Relaxed crystal structures

ThScSi (I4/mmm), relaxed in r2SCAN:
{"group": "I4/mmm", "cell": {"a": 4.252, "c": 16.005}, "sites": [["Th", "4e", 0, 0, 0.3222], ["Sc", "4c", 0, 0.5, 0], ["Si", "4e", 0, 0, 0.1225]]}

ThScSb (I4/mmm), relaxed in r2SCAN:
{"group": "I4/mmm", "cell": {"a": 4.412, "c": 16.942}, "sites": [["Th", "4e", 0, 0, 0.3224], ["Sc", "4c", 0, 0.5, 0], ["Sb", "4e", 0, 0, 0.1242]]}

ThMgSi (I4/mmm), relaxed in r2SCAN:
{"group": "I4/mmm", "cell": {"a": 4.242, "c": 15.639}, "sites": [["Th", "4e", 0, 0, 0.3283], ["Mg", "4c", 0, 0.5, 0], ["Si", "4e", 0, 0, 0.1301]]}

LiThSi (I4/mmm), relaxed in r2SCAN:
{"group": "I4/mmm", "cell": {"a": 4.205, "c": 15.541}, "sites": [["Th", "4e", 0, 0, 0.3283], ["Li", "4c", 0, 0.5, 0], ["Si", "4e", 0, 0, 0.1298]]}

LiThSi (I4/mmm), no spin, relaxed in r2SCAN:
{"group": "I4/mmm", "cell": {"a": 4.194, "c": 15.561}, "sites": [["Th", "4e", 0, 0, 0.3267], ["Li", "4c", 0, 0.5, 0], ["Si", "4e", 0, 0, 0.1287]]}

LiThGe (I4/mmm), relaxed in r2SCAN:
{"group": "I4/mmm", "cell": {"a": 4.237, "c": 15.652}, "sites": [["Th", "4e", 0, 0, 0.329], ["Li", "4c", 0, 0.5, 0], ["Ge", "4e", 0, 0, 0.1296]]}

LiThAs (I4/mmm), relaxed in r2SCAN:
{"group": "I4/mmm", "cell": {"a": 4.16, "c": 15.768}, "sites": [["Th", "4e", 0, 0, 0.3286], ["Li", "4c", 0, 0.5, 0], ["As", "4e", 0, 0, 0.1285]]}

ThMgGa (I4/mmm), relaxed in r2SCAN:
{"group": "I4/mmm", "cell": {"a": 4.309, "c": 15.794}, "sites": [["Th", "4e", 0, 0, 0.3267], ["Mg", "4c", 0, 0.5, 0], ["Ga", "4e", 0, 0, 0.1282]]}

ThMgAl (I4/mmm), relaxed in r2SCAN:
{"group": "I4/mmm", "cell": {"a": 4.366, "c": 15.925}, "sites": [["Th", "4e", 0, 0, 0.3264], ["Mg", "4c", 0, 0.5, 0], ["Al", "4e", 0, 0, 0.1254]]}

ThMgAl (I4/mmm), no spin, relaxed in r2SCAN:
{"group": "I4/mmm", "cell": {"a": 4.361, "c": 15.928}, "sites": [["Th", "4e", 0, 0, 0.3254], ["Mg", "4c", 0, 0.5, 0], ["Al", "4e", 0, 0, 0.1255]]}
